Relaxed structures: Fm-3m KCl(100) on R3m KBrO3(11-20)

7 cells of KCl(100) on 5 of KBrO3(11-20), with [001] along [1-102]; the film is strained by +2.9% and −3.0% in the plane and +0.3% along its normal. The learned potential PET-MAD placed the film on the substrate, for up to three pairs of terminations. DFT then relaxed up to 6 Å on each side of the interface, with the rest of the substrate held and the rest of the film rigid, and the same atoms of each slab alone.

The interface (35 Br, 42 Cl, 77 K and 105 O atoms), relaxed in r2SCAN+rVV10:
259
Lattice="0.587 6.2914 0 -21.6184 0 0 0 0 51.2" pbc="T T F"
O -18.888 4.865 6.649
O -14.565 4.865 6.649
O -10.241 4.865 6.649
O -5.917 4.865 6.649
O -1.593 4.865 6.649
Br -19.073 3.468 7.527
Br -14.749 3.468 7.527
Br -10.426 3.468 7.527
Br -6.102 3.468 7.527
Br -1.779 3.468 7.527
O -17.556 2.798 7.649
O -13.233 2.798 7.649
O -8.909 2.798 7.649
O -4.585 2.798 7.649
O -0.262 2.798 7.649
K -16.781 6.282 7.829
K -12.458 6.282 7.829
K -8.134 6.282 7.829
K -3.81 6.282 7.829
K 0.513 6.282 7.829
O -19.389 4.045 9.058
O -15.065 4.045 9.058
O -10.741 4.045 9.058
O -6.418 4.045 9.058
O -2.094 4.045 9.058
O -19.625 1.011 9.363
O -15.301 1.011 9.363
O -10.978 1.011 9.363
O -6.654 1.011 9.363
O -2.33 1.011 9.363
K -17.116 3.009 10.63
K -12.792 3.009 10.63
K -8.468 3.009 10.63
K -4.144 3.009 10.63
K 0.179 3.009 10.63
O -17.277 5.88 10.673
O -12.954 5.88 10.673
O -8.63 5.88 10.673
O -4.306 5.88 10.673
O 0.017 5.88 10.673
Br -18.898 6.272 10.669
Br -14.575 6.272 10.669
Br -10.251 6.272 10.669
Br -5.928 6.272 10.669
Br -1.604 6.272 10.669
O -19.655 0.98 11.991
O -15.331 0.98 11.991
O -11.008 0.98 11.991
O -6.684 0.98 11.991
O -2.36 0.98 11.991
O -19.361 4.126 12.312
O -15.038 4.126 12.312
O -10.714 4.126 12.312
O -6.391 4.126 12.312
O -2.067 4.126 12.312
O -17.565 2.724 13.627
O -13.242 2.724 13.627
O -8.918 2.724 13.627
O -4.594 2.724 13.627
O -0.27 2.724 13.627
Br -19.195 3.104 13.627
Br -14.872 3.104 13.627
Br -10.548 3.104 13.627
Br -6.224 3.104 13.627
Br -1.901 3.104 13.627
K -16.82 6.147 13.627
K -12.497 6.147 13.627
K -8.173 6.147 13.627
K -3.849 6.147 13.627
K 0.474 6.147 13.627
O -19.361 4.126 14.943
O -15.038 4.126 14.943
O -10.714 4.126 14.943
O -6.391 4.126 14.943
O -2.067 4.126 14.943
O -19.655 0.98 15.263
O -15.331 0.98 15.263
O -11.008 0.98 15.263
O -6.684 0.98 15.263
O -2.36 0.98 15.263
K -17.114 3.002 16.579
K -12.79 3.002 16.579
K -8.466 3.002 16.579
K -4.143 3.002 16.579
K 0.181 3.002 16.579
O -17.272 5.87 16.579
O -12.948 5.87 16.579
O -8.624 5.87 16.579
O -4.301 5.87 16.579
O 0.023 5.87 16.579
Br -18.902 6.25 16.579
Br -14.578 6.25 16.579
Br -10.254 6.25 16.579
Br -5.931 6.25 16.579
Br -1.607 6.25 16.579
O -19.655 0.98 17.895
O -15.331 0.98 17.895
O -11.008 0.98 17.895
O -6.684 0.98 17.895
O -2.36 0.98 17.895
O -19.361 4.126 18.215
O -15.038 4.126 18.215
O -10.714 4.126 18.215
O -6.391 4.126 18.215
O -2.067 4.126 18.215
O -17.565 2.724 19.531
O -13.242 2.724 19.531
O -8.918 2.724 19.531
O -4.594 2.724 19.531
O -0.27 2.724 19.531
Br -19.195 3.104 19.531
Br -14.872 3.104 19.531
Br -10.548 3.104 19.531
Br -6.224 3.104 19.531
Br -1.901 3.104 19.531
K -16.82 6.147 19.531
K -12.497 6.147 19.531
K -8.173 6.147 19.531
K -3.849 6.147 19.531
K 0.474 6.147 19.531
O -19.361 4.126 20.846
O -15.038 4.126 20.846
O -10.714 4.126 20.846
O -6.391 4.126 20.846
O -2.067 4.126 20.846
O -19.655 0.98 21.167
O -15.331 0.98 21.167
O -11.008 0.98 21.167
O -6.684 0.98 21.167
O -2.36 0.98 21.167
K -12.816 2.943 22.43
K -17.052 2.981 22.449
O -12.956 5.858 22.448
Br -6.481 0.038 22.529
Br -2.21 0.02 22.52
K 0.095 3.002 22.453
K -8.387 3.072 22.478
K -4.181 3.06 22.517
O -17.283 5.862 22.468
O -4.281 5.926 22.482
O -0.008 5.893 22.537
Br -18.906 6.241 22.457
Br -14.573 6.238 22.474
Br -10.295 6.277 22.502
O -8.662 5.936 22.585
O -15.313 0.929 23.812
O -19.639 0.96 23.782
O -11.125 1.002 23.804
O -6.577 1.132 23.779
O -2.323 1.106 23.782
O -19.392 4.029 23.879
O -14.801 3.884 24.096
O -10.968 4.057 24.059
O -2.298 4.156 24.2
O -6.173 4.112 24.252
O -17.555 2.736 25.226
O -8.87 2.933 25.172
K 0.006 0.088 25.312
K -8.873 0.232 25.336
O -0.239 2.996 25.325
Br -19.133 3.251 25.323
K -16.922 6.247 25.314
K -4.32 0.352 25.544
Br -10.424 3.419 25.489
K -12.584 6.132 25.485
Br -14.87 3.343 25.668
Br -1.73 3.639 25.669
Br -6.114 3.892 25.894
O -13.345 2.752 25.999
O -4.616 3.218 26.185
O -19.099 4.491 26.422
O -10.238 4.785 26.417
O -14.969 4.785 26.491
O -1.466 5.079 26.461
O -6.006 5.458 26.458
Cl -10.013 1.405 28.481
Cl -3.995 0.438 28.82
K -13.044 2.167 28.823
Cl -16.123 2.334 28.79
K -7.022 0.613 28.898
Cl -0.681 2.913 28.914
K -19.171 3.067 28.921
K -3.732 3.568 28.858
K -0.399 6.077 28.94
Cl -18.871 6.261 28.915
K -9.755 4.567 28.995
Cl -12.721 5.323 28.967
K -15.802 5.493 28.963
Cl -6.807 3.733 29.082
K -10.055 1.414 31.93
K -3.981 0.469 31.98
Cl -7.045 0.831 32.014
Cl -13.07 1.974 31.978
K -16.137 2.34 31.968
Cl -19.176 2.874 32.022
K -0.636 3.111 32.009
Cl -3.674 3.612 32.003
K -12.803 5.118 32.031
Cl -15.857 5.487 32.039
K -18.899 6.02 32.01
Cl -0.355 6.258 32.027
K -6.722 3.983 32.083
Cl -9.765 4.559 32.051
K -0.922 0.062 35.129
Cl -3.968 0.512 35.129
K -7.015 0.961 35.129
Cl -10.061 1.411 35.129
K -13.107 1.86 35.129
Cl -16.154 2.309 35.129
K -19.2 2.759 35.129
Cl -0.628 3.208 35.129
K -3.675 3.657 35.129
Cl -6.721 4.107 35.129
K -9.768 4.556 35.129
Cl -12.814 5.006 35.129
K -15.86 5.455 35.129
Cl -18.907 5.904 35.129
Cl -0.922 0.062 38.258
K -3.968 0.512 38.258
Cl -7.015 0.961 38.258
K -10.061 1.411 38.258
Cl -13.107 1.86 38.258
K -16.154 2.309 38.258
Cl -19.2 2.759 38.258
K -0.628 3.208 38.258
Cl -3.675 3.657 38.258
K -6.721 4.107 38.258
Cl -9.768 4.556 38.258
K -12.814 5.006 38.258
Cl -15.86 5.455 38.258
K -18.907 5.904 38.258
K -0.91 0.071 41.388
Cl -3.971 0.509 41.386
K -7.003 0.969 41.388
Cl -10.064 1.408 41.386
K -13.096 1.868 41.388
Cl -16.156 2.307 41.386
K -19.188 2.767 41.388
Cl -0.631 3.206 41.386
K -3.663 3.666 41.388
Cl -6.724 4.105 41.386
K -9.756 4.564 41.388
Cl -12.817 5.003 41.386
K -15.849 5.463 41.388
Cl -18.909 5.902 41.386
Cl -0.921 0.06 44.511
K -3.966 0.512 44.494
Cl -7.014 0.959 44.511
K -10.059 1.411 44.494
Cl -13.106 1.857 44.511
K -16.152 2.309 44.494
Cl -19.199 2.756 44.511
K -0.627 3.208 44.494
Cl -3.674 3.655 44.511
K -6.719 4.107 44.494
Cl -9.766 4.554 44.511
K -12.812 5.006 44.494
Cl -15.859 5.452 44.511
K -18.905 5.904 44.494

The strained slab of Fm-3m KCl(100) alone (42 Cl and 42 K atoms), relaxed in r2SCAN+rVV10:
84
Lattice="0.587 6.2914 0 -21.6184 0 0 0 0 28.8" pbc="T T F"
K -0.919 0.069 6.617
Cl -3.967 0.511 6.589
K -7.013 0.965 6.616
Cl -10.061 1.413 6.592
K -13.106 1.867 6.615
Cl -16.152 2.317 6.588
K -19.196 2.77 6.617
Cl -0.624 3.214 6.589
K -3.673 3.658 6.614
Cl -6.72 4.106 6.586
K -9.768 4.557 6.613
Cl -12.812 5.008 6.591
K -15.859 5.461 6.615
Cl -18.904 5.914 6.595
Cl -0.926 0.062 9.71
K -3.969 0.515 9.705
Cl -7.015 0.959 9.709
K -10.061 1.408 9.709
Cl -13.111 1.855 9.71
K -16.153 2.307 9.707
Cl -19.203 2.758 9.711
K -0.63 3.21 9.706
Cl -3.682 3.661 9.709
K -6.716 4.105 9.702
Cl -9.767 4.551 9.708
K -12.815 5.001 9.707
Cl -15.864 5.455 9.711
K -18.907 5.911 9.711
K -0.931 0.059 12.832
Cl -3.977 0.509 12.832
K -7.024 0.958 12.832
Cl -10.07 1.408 12.832
K -13.116 1.857 12.832
Cl -16.163 2.306 12.832
K -19.209 2.756 12.832
Cl -0.637 3.205 12.832
K -3.684 3.654 12.832
Cl -6.73 4.104 12.832
K -9.776 4.553 12.832
Cl -12.823 5.003 12.832
K -15.869 5.452 12.832
Cl -18.916 5.901 12.832
Cl -0.931 0.059 15.961
K -3.977 0.509 15.961
Cl -7.024 0.958 15.961
K -10.07 1.408 15.961
Cl -13.116 1.857 15.961
K -16.163 2.306 15.961
Cl -19.209 2.756 15.961
K -0.637 3.205 15.961
Cl -3.684 3.654 15.961
K -6.73 4.104 15.961
Cl -9.776 4.553 15.961
K -12.823 5.003 15.961
Cl -15.869 5.452 15.961
K -18.916 5.901 15.961
K -0.919 0.068 19.091
Cl -3.98 0.507 19.089
K -7.012 0.966 19.091
Cl -10.072 1.405 19.089
K -13.105 1.865 19.091
Cl -16.165 2.304 19.089
K -19.197 2.764 19.091
Cl -0.64 3.203 19.089
K -3.672 3.663 19.091
Cl -6.733 4.102 19.089
K -9.764 4.562 19.091
Cl -12.825 5 19.089
K -15.857 5.46 19.091
Cl -18.918 5.899 19.089
Cl -0.93 0.057 22.214
K -3.975 0.509 22.196
Cl -7.022 0.956 22.214
K -10.068 1.408 22.196
Cl -13.115 1.854 22.214
K -16.161 2.307 22.196
Cl -19.208 2.753 22.214
K -0.635 3.205 22.196
Cl -3.683 3.652 22.214
K -6.728 4.104 22.196
Cl -9.775 4.551 22.214
K -12.821 5.003 22.196
Cl -15.868 5.449 22.214
K -18.914 5.902 22.196
